Relaxed structures: P63/mmc MoTe2(0001) on R3m InSe(0001)

4 cells of MoTe2(0001) on 3 of InSe(0001), with [2-1-10] along [10-10]; the film is strained by −1.8% and −1.8% in the plane and +1.4% along its normal. The learned potential PET-MAD placed the film on the substrate, for up to three pairs of terminations. DFT then relaxed up to 6 Å on each side of the interface, with the rest of the substrate held and the rest of the film rigid, and the same atoms of each slab alone.

The interface (18 In, 16 Mo, 18 Se and 32 Te atoms), relaxed in r2SCAN+rVV10:
84
Lattice="0 6.9663 0 -6.033 -3.4832 0 0 0 64" pbc="T T F"
Se -6.028 -3.477 6.577
Se -4.017 0.006 6.577
Se -2.006 3.489 6.577
In -6.028 -1.155 7.85
In -2.006 -1.155 7.85
In -4.017 2.328 7.85
In -2.011 -1.161 10.646
In -4.022 2.322 10.646
In 0 2.322 10.646
Se -4.022 0 11.916
Se 0 0 11.916
Se -2.011 3.483 11.916
Se -2.011 -1.161 15.02
Se -4.022 2.322 15.02
Se 0 2.322 15.02
In -4.022 -2.322 16.29
In -2.011 1.161 16.29
In 0 4.644 16.29
In -4.022 -2.322 19.078
In -2.011 1.161 19.078
In 0 4.644 19.078
Se -2.011 -1.161 20.349
Se -4.022 2.322 20.349
Se 0 2.322 20.349
Se -4.022 -2.322 23.453
Se -2.011 1.161 23.453
Se 0 4.644 23.453
In -4.022 -0.002 24.712
In -0.001 0.001 24.715
In -2.011 3.484 24.715
In -4.02 -0.009 27.49
In -0.001 0.002 27.496
In -2.013 3.483 27.497
Se -6.023 1.161 28.753
Se -2.021 1.16 28.761
Se -4.023 4.638 28.769
Te -3.946 -0.956 32.333
Te -0.915 0.764 32.338
Te -3.948 2.509 32.322
Te -0.947 4.247 32.341
Mo -5.956 -0.97 34.149
Mo -2.934 0.777 34.145
Mo -5.954 2.502 34.147
Mo -2.955 4.255 34.146
Te -3.946 -0.964 35.964
Te -0.925 0.767 35.963
Te -3.947 2.51 35.965
Te -0.939 4.251 35.963
Te -5.958 -0.976 39.473
Te -2.942 0.766 39.473
Te -5.958 2.508 39.473
Te -2.942 4.249 39.473
Mo -3.946 -0.976 41.29
Mo -0.93 0.765 41.29
Mo -3.946 2.507 41.29
Mo -0.93 4.248 41.29
Te -5.958 -0.977 43.109
Te -2.942 0.764 43.109
Te -5.958 2.506 43.109
Te -2.942 4.247 43.109
Te -3.948 -0.977 46.697
Te -0.931 0.764 46.697
Te -3.948 2.506 46.697
Te -0.931 4.247 46.697
Mo -5.961 -0.977 48.514
Mo -2.944 0.765 48.514
Mo -5.961 2.506 48.514
Mo -2.944 4.248 48.514
Te -3.947 -0.977 50.331
Te -0.931 0.764 50.331
Te -3.947 2.506 50.331
Te -0.931 4.247 50.331
Te -5.959 -0.972 53.83
Te -2.942 0.769 53.83
Te -5.959 2.511 53.83
Te -2.942 4.253 53.83
Mo -3.947 -0.972 55.647
Mo -0.931 0.77 55.647
Mo -3.947 2.511 55.647
Mo -0.931 4.253 55.647
Te -5.957 -0.974 57.458
Te -2.941 0.768 57.458
Te -5.957 2.509 57.458
Te -2.941 4.251 57.458

The strained slab of P63/mmc MoTe2(0001) alone (16 Mo and 32 Te atoms), relaxed in r2SCAN+rVV10:
48
Lattice="0 6.9663 0 -6.033 -3.4832 0 0 0 38.4" pbc="T T F"
Te -3.942 -0.966 6.642
Te -0.924 0.774 6.643
Te -3.942 2.514 6.642
Te -0.924 4.257 6.642
Mo -5.956 -0.967 8.452
Mo -2.939 0.775 8.453
Mo -5.955 2.516 8.453
Mo -2.938 4.257 8.452
Te -3.941 -0.966 10.269
Te -0.925 0.773 10.269
Te -3.942 2.517 10.267
Te -0.925 4.258 10.27
Te -5.956 -0.958 13.773
Te -2.94 0.784 13.773
Te -5.956 2.525 13.773
Te -2.94 4.267 13.773
Mo -3.944 -0.959 15.59
Mo -0.927 0.783 15.59
Mo -3.944 2.524 15.59
Mo -0.927 4.266 15.59
Te -5.956 -0.959 17.409
Te -2.94 0.782 17.409
Te -5.956 2.524 17.409
Te -2.94 4.265 17.409
Te -3.945 -0.96 20.997
Te -0.929 0.782 20.997
Te -3.945 2.524 20.997
Te -0.929 4.265 20.997
Mo -5.958 -0.959 22.814
Mo -2.942 0.782 22.814
Mo -5.958 2.524 22.814
Mo -2.942 4.265 22.814
Te -3.945 -0.959 24.631
Te -0.929 0.782 24.631
Te -3.945 2.524 24.631
Te -0.929 4.265 24.631
Te -5.957 -0.955 28.13
Te -2.94 0.787 28.13
Te -5.957 2.529 28.13
Te -2.94 4.27 28.13
Mo -3.945 -0.954 29.947
Mo -0.929 0.787 29.947
Mo -3.945 2.529 29.947
Mo -0.929 4.271 29.947
Te -5.955 -0.956 31.758
Te -2.938 0.786 31.758
Te -5.955 2.527 31.758
Te -2.938 4.269 31.758
